Relaxed structures from a DFT study of Si substituting for Ni at the coincidence interface of Pnma NiSi(010) with two sheets of graphene

They can include metastable forms and reference structures, such as a clean host or a free molecule. Learned potentials proposed many of the starting structures, and made any amorphous part.

A periodic cell (C84Ni64Si66), relaxed in r2SCAN+rVV10 with the first 58 atoms held:
214
Lattice="5.0979 5.5565 0 -10.1958 11.1131 0 0.3987 -1.5391 21.9629" pbc="T T T"
C 0.135 -0.316 16.065
C -0.919 0.656 16.063
C 1.834 1.535 16.065
C -0.594 2.065 16.065
C 0.781 2.507 16.068
C -3.021 2.595 16.069
C -1.647 3.036 16.068
C 3.533 3.387 16.069
C 1.106 3.917 16.067
C -1.322 4.446 16.077
C 2.48 4.359 16.07
C 0.053 4.889 16.073
C -3.749 4.976 16.093
C -2.375 5.417 16.093
C 2.805 5.77 16.07
C -4.802 5.947 16.101
C 0.378 6.3 16.075
C 1.752 6.742 16.068
C -2.049 6.828 16.102
C -0.675 7.27 16.094
C -4.477 7.357 16.11
C -3.103 7.799 16.105
C -6.905 7.886 16.104
C -5.531 8.328 16.111
C -0.35 8.68 16.095
C -7.959 8.858 16.09
C 1.024 9.122 16.084
C -2.778 9.209 16.11
C -5.206 9.739 16.106
C -1.403 9.651 16.106
C -3.831 10.181 16.111
C -7.634 10.268 16.077
C -6.26 10.71 16.086
C -1.078 11.061 16.106
C -8.687 11.239 16.065
C -3.506 11.59 16.111
C -2.132 12.033 16.112
C -5.935 12.12 16.08
C -4.56 12.562 16.097
C -6.988 13.09 16.068
C -4.235 13.972 16.084
C -5.289 14.943 16.072
Si -0.189 -0.457 19.531
Si -2.741 3.088 19.543
Si 2.358 3.109 19.535
Si -5.304 5.098 19.546
Si -0.199 5.089 19.543
Si -2.754 8.647 19.548
Si -7.851 8.66 19.534
Si -5.306 10.656 19.54
Ni 0.627 1.664 19.604
Ni -1.927 6.532 19.612
Ni 3.173 6.527 19.611
Ni -4.482 7.213 19.619
Ni 0.625 7.204 19.621
Ni -7.029 12.102 19.615
Ni -1.935 12.096 19.614
Ni -4.481 12.772 19.607
Si -3.16 4.689 0.844
Si -5.722 6.558 0.829
Si -3.166 10.241 0.822
Si -8.279 10.272 0.837
Si -5.733 12.142 0.824
Si -0.616 1.014 0.855
Ni -2.299 2.507 0.885
Ni 0.25 3.208 0.885
Si 1.926 4.725 0.855
Si -0.611 6.545 0.856
Ni -7.404 8.072 0.853
Ni -2.297 8.051 0.858
Ni -4.853 8.748 0.864
Ni 0.254 8.741 0.876
Ni -7.412 13.642 0.875
Ni -4.859 14.328 0.872
Si 1.192 1.951 2.545
Si -1.34 3.773 2.546
Ni -4.767 5.272 2.503
Ni -2.211 5.953 2.522
Ni 2.892 5.986 2.547
Si -3.902 7.444 2.485
Si 1.203 7.473 2.535
Si -1.357 9.323 2.507
Si -6.461 9.366 2.486
Ni -9.864 10.876 2.535
Ni -4.766 10.857 2.473
Ni -7.324 11.549 2.503
Ni -2.22 11.52 2.484
Si -3.9 13.036 2.487
Si -6.468 14.926 2.517
Ni 0.34 5.289 2.551
Si -5.733 6.557 4.145
Ni -7.407 8.088 4.126
Ni -4.857 8.736 4.115
Si -3.179 10.221 4.119
Si -5.734 12.13 4.121
Ni -4.859 14.345 4.122
Si -0.611 1.02 4.225
Ni -2.297 2.517 4.219
Ni 0.258 3.206 4.234
Si -3.171 4.693 4.186
Si 1.948 4.728 4.232
Si -0.631 6.55 4.204
Ni -2.338 8.032 4.153
Ni 0.238 8.739 4.171
Si -8.261 10.285 4.184
Ni -7.394 13.658 4.199
Si -6.392 9.396 5.741
Ni -2.28 11.538 5.739
Si -3.975 13.027 5.716
Ni -4.804 5.265 5.803
Si -1.403 9.284 5.801
Ni -4.745 10.869 5.8
Ni -7.267 11.566 5.835
Si 1.238 1.957 5.918
Si -1.361 3.789 5.914
Si 3.812 3.772 5.907
Ni 0.335 5.29 5.863
Ni -2.267 5.969 5.854
Ni 2.894 5.99 5.916
Si -3.99 7.465 5.862
Si 1.212 7.511 5.88
Ni -9.84 10.873 5.859
Si -7.365 8.036 7.384
Si 1.927 4.677 7.548
Si -0.634 6.601 7.469
Ni -2.39 8.044 7.469
Ni 0.179 8.814 7.471
Si -3.206 10.211 7.479
Si -8.227 10.414 7.537
Si -5.613 12.127 7.519
Ni -4.633 14.29 7.469
Si -0.608 1.016 7.585
Ni 2.873 2.52 7.587
Ni -2.323 2.591 7.605
Ni 0.262 3.168 7.602
Si -3.239 4.785 7.619
Ni -4.911 8.735 7.564
Si -0.984 11.457 7.552
Ni 0.354 5.341 9.026
Ni 2.84 6.062 9.035
Ni 0.427 -0.296 9.106
Si -1.384 3.969 9.15
Ni -2.138 6.156 9.133
Si -4.045 7.246 9.058
Ni -7.17 11.501 9.139
Si 1.253 1.806 9.194
Si 3.654 4.038 9.226
Ni -4.944 5.148 9.229
Si 1.087 7.487 9.212
Ni -4.55 11.002 9.176
Ni -6.311 7.365 9.301
Si -1.122 8.47 9.452
Si -6.214 9.55 9.545
Ni -5.556 13.27 9.528
Si -2.222 10.751 9.62
Si -3.42 13.017 9.63
C 0.184 -0.333 12.731
C 0.509 1.077 12.721
C 1.884 1.519 12.733
C -1.919 1.606 12.706
C -0.544 2.048 12.708
C 2.208 2.929 12.722
C 3.582 3.372 12.735
C -0.22 3.458 12.71
C 1.155 3.9 12.709
C -2.647 3.987 12.73
C -1.272 4.43 12.723
C 3.907 4.782 12.723
C 1.479 5.31 12.709
C -0.948 5.839 12.735
C 2.854 5.753 12.707
C 0.426 6.281 12.724
C 0.751 7.691 12.737
C 2.126 8.134 12.721
C -3.699 4.959 12.753
C -3.375 6.369 12.768
C -2 6.81 12.759
C -5.802 6.899 12.814
C -4.427 7.34 12.794
C -6.854 7.87 12.825
C -1.676 8.22 12.777
C -4.102 8.75 12.8
C -0.301 8.663 12.766
C -2.729 9.191 12.801
C -6.53 9.279 12.805
C -5.155 9.723 12.805
C -8.959 9.809 12.762
C 0.024 10.073 12.773
C -7.584 10.252 12.776
C -2.404 10.602 12.815
C -1.028 11.046 12.807
C -4.831 11.132 12.805
C -3.458 11.575 12.823
C -7.26 11.661 12.757
C -5.884 12.103 12.774
C -3.132 12.984 12.817
C -5.56 13.514 12.76
C -4.185 13.957 12.788
Si 1.605 0.406 21.148
Si -0.929 2.228 21.149
Si -3.483 5.936 21.138
Si 1.618 5.94 21.149
Si -6.04 7.807 21.14
Si -0.93 7.792 21.144
Ni -6.929 9.991 21.148
Ni -1.827 9.98 21.147
Si -3.492 11.51 21.141
Si -6.035 13.363 21.147
Ni -4.367 3.757 21.154
Ni 0.729 3.76 21.157
Ni -1.816 4.413 21.158
Ni 3.284 4.429 21.157
Ni -9.473 9.332 21.158
Ni -4.378 9.326 21.156

A periodic cell (C84Ni65Si65), relaxed in r2SCAN+rVV10 with the first 58 atoms held:
214
Lattice="5.0979 5.5565 0 -10.1958 11.1131 0 0.3987 -1.5391 21.9629" pbc="T T T"
C 0.135 -0.316 16.065
C -0.919 0.656 16.063
C 1.834 1.535 16.065
C -0.594 2.065 16.065
C 0.781 2.507 16.068
C -3.021 2.595 16.069
C -1.647 3.036 16.068
C 3.533 3.387 16.069
C 1.106 3.917 16.067
C -1.322 4.446 16.077
C 2.48 4.359 16.07
C 0.053 4.889 16.073
C -3.749 4.976 16.093
C -2.375 5.417 16.093
C 2.805 5.77 16.07
C -4.802 5.947 16.101
C 0.378 6.3 16.075
C 1.752 6.742 16.068
C -2.049 6.828 16.102
C -0.675 7.27 16.094
C -4.477 7.357 16.11
C -3.103 7.799 16.105
C -6.905 7.886 16.104
C -5.531 8.328 16.111
C -0.35 8.68 16.095
C -7.959 8.858 16.09
C 1.024 9.122 16.084
C -2.778 9.209 16.11
C -5.206 9.739 16.106
C -1.403 9.651 16.106
C -3.831 10.181 16.111
C -7.634 10.268 16.077
C -6.26 10.71 16.086
C -1.078 11.061 16.106
C -8.687 11.239 16.065
C -3.506 11.59 16.111
C -2.132 12.033 16.112
C -5.935 12.12 16.08
C -4.56 12.562 16.097
C -6.988 13.09 16.068
C -4.235 13.972 16.084
C -5.289 14.943 16.072
Si -0.189 -0.457 19.531
Si -2.741 3.088 19.543
Si 2.358 3.109 19.535
Si -5.304 5.098 19.546
Si -0.199 5.089 19.543
Si -2.754 8.647 19.548
Si -7.851 8.66 19.534
Si -5.306 10.656 19.54
Ni 0.627 1.664 19.604
Ni -1.927 6.532 19.612
Ni 3.173 6.527 19.611
Ni -4.482 7.213 19.619
Ni 0.625 7.204 19.621
Ni -7.029 12.102 19.615
Ni -1.935 12.096 19.614
Ni -4.481 12.772 19.607
Si -3.164 4.693 0.845
Si -5.726 6.564 0.836
Si -3.175 10.254 0.836
Si -5.729 12.135 0.838
Si -0.612 1.013 0.856
Ni -2.297 2.509 0.881
Ni 0.252 3.207 0.887
Si 1.931 4.718 0.856
Si -0.614 6.553 0.852
Ni -7.406 8.077 0.875
Ni -2.301 8.06 0.869
Ni 0.252 8.747 0.874
Ni -4.857 8.755 0.868
Si -8.275 10.278 0.851
Ni -7.404 13.639 0.885
Ni -4.854 14.326 0.875
Si 1.198 1.945 2.547
Si -1.343 3.781 2.537
Ni -4.768 5.283 2.508
Ni 0.339 5.291 2.541
Ni -2.215 5.963 2.518
Ni 2.893 5.981 2.54
Si -3.909 7.46 2.499
Si 1.204 7.474 2.527
Si -1.356 9.338 2.51
Si -6.46 9.367 2.509
Ni -9.86 10.871 2.538
Ni -4.771 10.862 2.504
Ni -2.225 11.529 2.505
Ni -7.316 11.55 2.527
Si -3.909 13.044 2.513
Si -6.451 14.917 2.531
Ni -7.409 8.086 4.148
Ni -4.865 8.745 4.148
Si -3.187 10.237 4.144
Si -0.612 1.016 4.22
Ni -2.297 2.515 4.199
Ni 0.254 3.205 4.22
Si -3.171 4.692 4.178
Si 1.946 4.722 4.217
Si -5.732 6.558 4.159
Si -0.628 6.559 4.188
Ni -2.324 8.052 4.151
Ni 0.239 8.744 4.168
Si -8.267 10.29 4.202
Si -5.71 12.147 4.175
Ni -7.394 13.655 4.205
Ni -4.85 14.335 4.17
Ni -4.786 5.263 5.811
Ni 0.331 5.288 5.837
Ni -2.243 5.964 5.832
Si -3.943 7.462 5.836
Si -1.389 9.316 5.823
Si -6.423 9.379 5.799
Ni -4.76 10.871 5.827
Ni -2.255 11.516 5.765
Ni -7.287 11.574 5.849
Si 1.222 1.96 5.909
Si -1.37 3.785 5.898
Si 3.791 3.789 5.898
Ni 2.883 5.998 5.894
Si 1.211 7.504 5.857
Ni -9.856 10.882 5.878
Si -3.9 13.077 5.853
Si -5.877 6.475 7.41
Ni -7.391 8.143 7.387
Ni 0.211 8.773 7.45
Si -3.181 10.2 7.444
Si 1.915 4.707 7.547
Si -0.624 6.582 7.461
Ni -2.373 8.038 7.457
Ni -4.878 8.685 7.546
Si -8.22 10.281 7.518
Si -5.657 12.139 7.524
Ni -4.793 14.335 7.537
Si -0.641 1.052 7.565
Ni 2.847 2.546 7.57
Ni -2.339 2.603 7.604
Ni 0.248 3.198 7.569
Si -3.237 4.804 7.606
Ni -5.054 5.186 9.025
Ni 0.355 5.331 9.044
Ni 2.845 6.062 9.049
Ni 0.416 -0.231 9.052
Si -1.395 3.975 9.145
Ni -2.118 6.169 9.129
Ni -4.592 10.91 9.1
Ni -7.242 11.52 9.09
Si 1.23 1.859 9.161
Si 3.705 4.03 9.178
Si -4.032 7.256 9.154
Si 1.075 7.469 9.216
Si -6.407 9.474 9.213
Si -3.469 12.992 9.276
Si -1.132 8.528 9.407
Ni -6.301 7.283 9.515
Si -2.226 10.764 9.601
Ni -5.606 13.204 9.6
C 0.213 -0.329 12.682
C 0.537 1.081 12.684
C 1.911 1.523 12.688
C -1.891 1.611 12.689
C -0.516 2.053 12.686
C -2.944 2.582 12.711
C 2.235 2.934 12.684
C 3.61 3.377 12.682
C -0.192 3.462 12.695
C 1.183 3.905 12.688
C -2.619 3.992 12.721
C -1.244 4.434 12.714
C 3.935 4.786 12.683
C -3.671 4.963 12.742
C 1.507 5.315 12.691
C -0.92 5.843 12.727
C 2.882 5.757 12.683
C 0.455 6.286 12.715
C -1.972 6.814 12.749
C 0.779 7.696 12.728
C -6.502 9.284 12.74
C -5.127 9.726 12.749
C -8.93 9.813 12.697
C -7.555 10.255 12.711
C -4.803 11.136 12.738
C -7.232 11.665 12.697
C -5.856 12.106 12.701
C -3.104 12.988 12.749
C -5.532 13.518 12.685
C -4.155 13.96 12.711
C -3.347 6.372 12.755
C -5.773 6.902 12.769
C -4.398 7.344 12.767
C -6.826 7.874 12.756
C -1.648 8.224 12.765
C -0.273 8.667 12.755
C -4.074 8.754 12.766
C -2.701 9.195 12.777
C 0.052 10.077 12.758
C -2.376 10.607 12.776
C -1 11.049 12.777
C -3.429 11.58 12.764
Si -0.927 2.23 21.149
Si -3.484 5.942 21.143
Si 1.619 5.942 21.15
Si -6.043 7.804 21.147
Si -0.934 7.794 21.147
Si -3.49 11.512 21.146
Si 1.61 0.406 21.152
Ni -4.371 3.761 21.155
Ni 0.731 3.762 21.156
Ni -1.819 4.417 21.161
Ni 3.285 4.427 21.161
Ni -9.47 9.332 21.157
Ni -4.38 9.328 21.155
Ni -6.926 9.989 21.154
Ni -1.828 9.981 21.155
Si -6.033 13.36 21.15

A slab (C84Ni64Si66), relaxed in r2SCAN+rVV10 with the first 58 atoms held:
214
Lattice="5.0979 5.5565 0 -10.1958 11.1131 0 0 0 31.92" pbc="T T F"
C -0.594 2.065 9.863
C 0.781 2.507 9.867
C -1.647 3.036 9.866
C 1.106 3.917 9.866
C -1.322 4.446 9.875
C 2.48 4.359 9.868
C 0.053 4.889 9.871
C -3.749 4.976 9.891
C -2.375 5.417 9.891
C 2.805 5.77 9.868
C -4.802 5.947 9.9
C 4.179 6.213 9.862
C 0.378 6.3 9.873
C 1.752 6.742 9.866
C -2.049 6.828 9.9
C -0.675 7.27 9.892
C -4.477 7.357 9.908
C -3.103 7.799 9.903
C -6.905 7.886 9.902
C 2.077 8.152 9.867
C -5.531 8.328 9.909
C -0.35 8.68 9.893
C -7.959 8.858 9.888
C 1.024 9.122 9.882
C -2.778 9.209 9.908
C -5.206 9.739 9.904
C -1.403 9.651 9.904
C -3.831 10.181 9.909
C -7.634 10.268 9.876
C -6.26 10.71 9.884
C -1.078 11.061 9.904
C -8.687 11.239 9.863
C -3.506 11.59 9.909
C -2.132 12.033 9.91
C -5.935 12.12 9.878
C -8.362 12.648 9.864
C -4.56 12.562 9.895
C -6.988 13.09 9.866
C -4.235 13.972 9.882
C -6.663 14.5 9.867
C -5.289 14.943 9.87
C -4.963 16.354 9.863
Si -2.741 3.088 13.341
Si 2.358 3.109 13.333
Si -0.199 5.089 13.341
Si -2.754 8.647 13.346
Si -7.851 8.66 13.332
Si -5.306 10.656 13.338
Si -0.206 10.655 13.345
Si -5.287 16.213 13.329
Ni 0.627 1.664 13.402
Ni -1.927 6.532 13.411
Ni 3.173 6.527 13.409
Ni -4.482 7.213 13.417
Ni 0.625 7.204 13.419
Ni -7.029 12.102 13.413
Ni -1.935 12.096 13.412
Ni -4.481 12.772 13.406
C 0.412 1.088 6.506
C -0.642 2.061 6.506
C 2.111 2.94 6.506
C -0.316 3.469 6.507
C 1.058 3.913 6.507
C -2.744 3.998 6.514
C -1.37 4.442 6.512
C 3.811 4.792 6.506
C -3.797 4.971 6.519
C 1.383 5.321 6.508
C 2.757 5.765 6.506
C -1.045 5.85 6.514
C 0.329 6.294 6.512
C -3.472 6.38 6.522
C -2.098 6.823 6.52
C -5.9 6.909 6.524
C 3.082 7.173 6.507
C -4.526 7.353 6.525
C 0.655 7.702 6.514
C -6.953 7.882 6.522
C 2.029 8.146 6.511
C -1.773 8.232 6.522
C -0.399 8.675 6.52
C -4.2 8.761 6.525
C -2.826 9.205 6.525
C -6.628 9.29 6.52
C -5.254 9.734 6.523
C -0.074 10.084 6.522
C -7.682 10.263 6.515
C -2.501 10.613 6.525
C -4.929 11.142 6.52
C -1.127 11.057 6.525
C -3.555 11.586 6.523
C -7.356 11.671 6.512
C -5.982 12.115 6.515
C -8.41 12.644 6.508
C -3.229 12.995 6.52
C -5.657 13.524 6.512
C -4.283 13.967 6.515
C -6.711 14.497 6.508
C -3.958 15.376 6.512
C -5.011 16.349 6.508
Si -0.928 2.232 14.948
Si -3.487 5.944 14.944
Si -6.044 7.805 14.946
Si -0.937 7.796 14.944
Si -3.49 11.513 14.945
Si -6.035 13.363 14.946
Ni 0.731 3.763 14.957
Ni -1.823 4.417 14.961
Ni 3.284 4.428 14.962
Si 1.619 5.943 14.951
Ni -4.38 9.328 14.953
Ni 0.727 9.318 14.952
Ni -6.928 9.989 14.957
Ni -1.831 9.982 14.955
Si -8.587 11.522 14.953
Ni -4.371 14.891 14.953
Si -2.77 3.154 16.608
Si 2.329 3.179 16.621
Si -0.218 5.012 16.616
Ni -1.903 6.523 16.628
Ni 3.202 6.529 16.647
Ni -4.463 7.213 16.634
Ni 0.646 7.205 16.636
Si -7.878 8.737 16.614
Si -2.781 8.715 16.6
Si -5.329 10.595 16.603
Si -0.233 10.578 16.601
Ni -7.001 12.103 16.648
Ni -1.91 12.096 16.637
Ni -4.457 12.786 16.633
Si -5.311 16.141 16.621
Ni 0.65 1.665 16.652
Si -0.942 2.244 18.302
Ni 0.74 3.754 18.308
Ni -1.821 4.422 18.277
Ni 3.293 4.44 18.305
Si -3.515 5.918 18.267
Si 1.6 5.934 18.292
Si -6.066 7.825 18.28
Si -0.963 7.798 18.274
Ni -4.374 9.324 18.271
Ni 0.725 9.3 18.275
Ni -6.919 10.008 18.289
Ni -1.832 9.988 18.271
Si -8.597 11.521 18.316
Si -3.51 11.509 18.28
Si -6.045 13.38 18.297
Ni -4.36 14.89 18.306
Si -2.778 3.152 19.942
Ni -1.932 6.512 19.919
Ni -4.472 7.199 19.914
Ni 0.63 7.204 19.932
Si -2.789 8.694 19.912
Si -5.312 10.605 19.938
Si -0.245 10.571 19.93
Ni -1.917 12.104 19.925
Ni 0.655 1.666 19.992
Si 2.352 3.181 19.986
Si -0.238 5.022 19.951
Ni 3.199 6.531 19.956
Si -7.87 8.752 19.972
Ni -6.986 12.117 19.968
Ni -4.45 12.793 19.951
Si -5.306 16.145 19.991
Ni -1.869 9.968 21.55
Si -0.993 2.261 21.646
Ni 0.731 3.759 21.596
Ni -1.858 4.423 21.602
Si -3.556 5.921 21.61
Si 1.601 5.966 21.618
Si -6.027 7.825 21.576
Si -0.995 7.764 21.594
Ni -4.362 9.318 21.581
Ni 0.7 9.274 21.576
Ni -6.888 10.027 21.626
Si -3.513 11.543 21.641
Ni 3.286 4.46 21.66
Si -8.549 11.549 21.673
Si -5.98 13.36 21.67
Ni -4.346 14.91 21.671
Si -0.23 5.027 23.235
Ni -1.978 6.485 23.235
Ni 0.593 7.225 23.232
Si -2.78 8.64 23.229
Si -0.389 10.478 23.188
Ni -1.907 12.147 23.163
Ni 0.634 1.712 23.268
Si 2.343 3.164 23.317
Ni -4.489 7.116 23.34
Si -7.806 8.724 23.309
Si -5.247 10.562 23.27
Si -5.354 16.253 23.302
Si -2.863 3.276 23.391
Ni 3.129 6.642 23.358
Ni -6.912 12.13 23.352
Ni -4.41 12.732 23.44
Ni -4.264 14.989 24.744
Ni 0.766 3.769 24.812
Ni 3.249 4.553 24.802
Ni 0.386 9.182 24.813
Ni -4.202 9.306 24.846
Si -1 2.429 24.912
Ni -1.715 4.628 24.911
Si -3.65 5.676 24.936
Ni -6.807 10.058 24.889
Si -8.606 11.515 24.891
Si 1.459 5.917 24.99
Si -6.048 7.934 24.973
Si -6.029 13.658 24.975
Si -3.092 11.415 25.067
Si -0.754 6.986 25.193
Ni -0.823 11.297 25.298
Si -1.879 9.227 25.45
Si -5.329 11.571 25.752

A slab (C84Ni64Si66), relaxed in r2SCAN+rVV10 with the first 58 atoms held:
214
Lattice="5.0979 5.5565 0 -10.1958 11.1131 0 0 0 31.92" pbc="T T F"
C -0.594 2.065 9.863
C 0.781 2.507 9.867
C -1.647 3.036 9.866
C 1.106 3.917 9.866
C -1.322 4.446 9.875
C 2.48 4.359 9.868
C 0.053 4.889 9.871
C -3.749 4.976 9.891
C -2.375 5.417 9.891
C 2.805 5.77 9.868
C -4.802 5.947 9.9
C 4.179 6.213 9.862
C 0.378 6.3 9.873
C 1.752 6.742 9.866
C -2.049 6.828 9.9
C -0.675 7.27 9.892
C -4.477 7.357 9.908
C -3.103 7.799 9.903
C -6.905 7.886 9.902
C 2.077 8.152 9.867
C -5.531 8.328 9.909
C -0.35 8.68 9.893
C -7.959 8.858 9.888
C 1.024 9.122 9.882
C -2.778 9.209 9.908
C -5.206 9.739 9.904
C -1.403 9.651 9.904
C -3.831 10.181 9.909
C -7.634 10.268 9.876
C -6.26 10.71 9.884
C -1.078 11.061 9.904
C -8.687 11.239 9.863
C -3.506 11.59 9.909
C -2.132 12.033 9.91
C -5.935 12.12 9.878
C -8.362 12.648 9.864
C -4.56 12.562 9.895
C -6.988 13.09 9.866
C -4.235 13.972 9.882
C -6.663 14.5 9.867
C -5.289 14.943 9.87
C -4.963 16.354 9.863
Si -2.741 3.088 13.341
Si 2.358 3.109 13.333
Si -0.199 5.089 13.341
Si -2.754 8.647 13.346
Si -7.851 8.66 13.332
Si -5.306 10.656 13.338
Si -0.206 10.655 13.345
Si -5.287 16.213 13.329
Ni 0.627 1.664 13.402
Ni -1.927 6.532 13.411
Ni 3.173 6.527 13.409
Ni -4.482 7.213 13.417
Ni 0.625 7.204 13.419
Ni -7.029 12.102 13.413
Ni -1.935 12.096 13.412
Ni -4.481 12.772 13.406
C 0.392 1.018 6.503
C -0.661 1.991 6.503
C 2.092 2.87 6.503
C -0.336 3.399 6.504
C 1.038 3.843 6.503
C -2.764 3.928 6.51
C -1.39 4.372 6.508
C 3.791 4.722 6.503
C -3.817 4.901 6.516
C 1.363 5.251 6.504
C 2.737 5.695 6.503
C -1.064 5.78 6.511
C 0.31 6.224 6.508
C -3.492 6.31 6.519
C -5.919 6.839 6.521
C -2.118 6.753 6.516
C 3.063 7.103 6.504
C -4.545 7.283 6.521
C 0.635 7.633 6.51
C -6.973 7.812 6.519
C 2.009 8.076 6.508
C -1.792 8.162 6.519
C -0.419 8.606 6.516
C -4.22 8.691 6.522
C -2.846 9.135 6.522
C -6.648 9.22 6.517
C -5.274 9.664 6.52
C -0.093 10.014 6.518
C -7.701 10.193 6.512
C -2.521 10.543 6.522
C -1.147 10.987 6.521
C -4.948 11.072 6.517
C -3.574 11.516 6.52
C -7.376 11.601 6.509
C -6.002 12.045 6.512
C -8.43 12.575 6.505
C -3.249 12.925 6.517
C -5.677 13.454 6.509
C -4.303 13.898 6.512
C -6.73 14.427 6.505
C -3.977 15.306 6.509
C -5.031 16.279 6.505
Si -0.928 2.232 14.948
Si -3.487 5.944 14.944
Si -6.044 7.805 14.946
Si -0.937 7.796 14.944
Si -3.49 11.513 14.945
Si -6.035 13.363 14.946
Ni 0.731 3.763 14.957
Ni -1.823 4.417 14.961
Ni 3.284 4.428 14.962
Si 1.619 5.943 14.951
Ni -4.38 9.328 14.953
Ni 0.727 9.318 14.952
Ni -6.928 9.989 14.958
Ni -1.831 9.981 14.956
Si -8.587 11.522 14.953
Ni -4.371 14.891 14.953
Si -2.771 3.153 16.608
Si 2.329 3.179 16.621
Si -0.218 5.012 16.616
Ni -1.904 6.523 16.628
Ni 3.202 6.528 16.647
Ni -4.463 7.213 16.634
Ni 0.646 7.205 16.636
Si -7.878 8.737 16.614
Si -2.781 8.715 16.6
Si -5.329 10.594 16.603
Si -0.233 10.578 16.602
Ni -7.002 12.103 16.648
Ni -1.91 12.096 16.637
Ni -4.458 12.785 16.633
Si -5.312 16.14 16.621
Ni 0.649 1.665 16.652
Si -0.943 2.244 18.302
Ni 0.739 3.753 18.309
Ni -1.821 4.421 18.277
Ni 3.292 4.439 18.305
Si -3.515 5.918 18.267
Si 1.599 5.934 18.292
Si -6.066 7.825 18.28
Si -0.964 7.797 18.274
Ni -4.375 9.323 18.271
Ni 0.724 9.3 18.275
Ni -6.92 10.008 18.289
Ni -1.832 9.988 18.271
Si -8.597 11.52 18.316
Si -3.511 11.509 18.28
Si -6.045 13.379 18.297
Ni -4.36 14.889 18.306
Si -2.778 3.151 19.942
Ni -1.933 6.511 19.919
Ni -4.472 7.198 19.914
Ni 0.629 7.204 19.931
Si -2.79 8.693 19.912
Si -5.313 10.605 19.938
Si -0.246 10.571 19.93
Ni -1.918 12.103 19.925
Ni 0.655 1.665 19.992
Si 2.351 3.18 19.986
Si -0.238 5.021 19.951
Ni 3.199 6.53 19.956
Si -7.871 8.752 19.973
Ni -6.987 12.117 19.968
Ni -4.45 12.793 19.951
Si -5.307 16.145 19.992
Ni -1.869 9.967 21.55
Si -0.994 2.261 21.646
Ni 0.731 3.758 21.596
Ni -1.859 4.422 21.602
Si -3.556 5.92 21.61
Si 1.601 5.966 21.618
Si -6.027 7.824 21.576
Si -0.995 7.763 21.594
Ni -4.362 9.317 21.581
Ni 0.699 9.273 21.576
Ni -6.889 10.026 21.626
Si -3.514 11.542 21.641
Ni 3.285 4.459 21.66
Si -8.55 11.548 21.673
Si -5.981 13.359 21.67
Ni -4.347 14.91 21.671
Si -0.23 5.027 23.235
Ni -1.978 6.485 23.235
Ni 0.593 7.224 23.232
Si -2.781 8.639 23.229
Si -0.389 10.477 23.189
Ni -1.908 12.146 23.163
Ni 0.633 1.711 23.268
Si 2.342 3.163 23.318
Ni -4.49 7.115 23.34
Si -7.806 8.723 23.309
Si -5.248 10.561 23.271
Si -5.355 16.252 23.302
Si -2.865 3.275 23.391
Ni 3.128 6.641 23.358
Ni -6.912 12.129 23.352
Ni -4.411 12.731 23.44
Ni -4.265 14.988 24.743
Ni 0.765 3.768 24.812
Ni 3.249 4.552 24.802
Ni 0.384 9.181 24.814
Ni -4.202 9.305 24.846
Si -1.001 2.428 24.911
Ni -1.716 4.628 24.911
Si -3.652 5.675 24.937
Ni -6.808 10.057 24.889
Si -8.606 11.514 24.891
Si 1.458 5.916 24.99
Si -6.049 7.933 24.974
Si -6.03 13.657 24.975
Si -3.094 11.415 25.067
Si -0.755 6.986 25.192
Ni -0.825 11.296 25.298
Si -1.882 9.227 25.451
Si -5.332 11.57 25.754
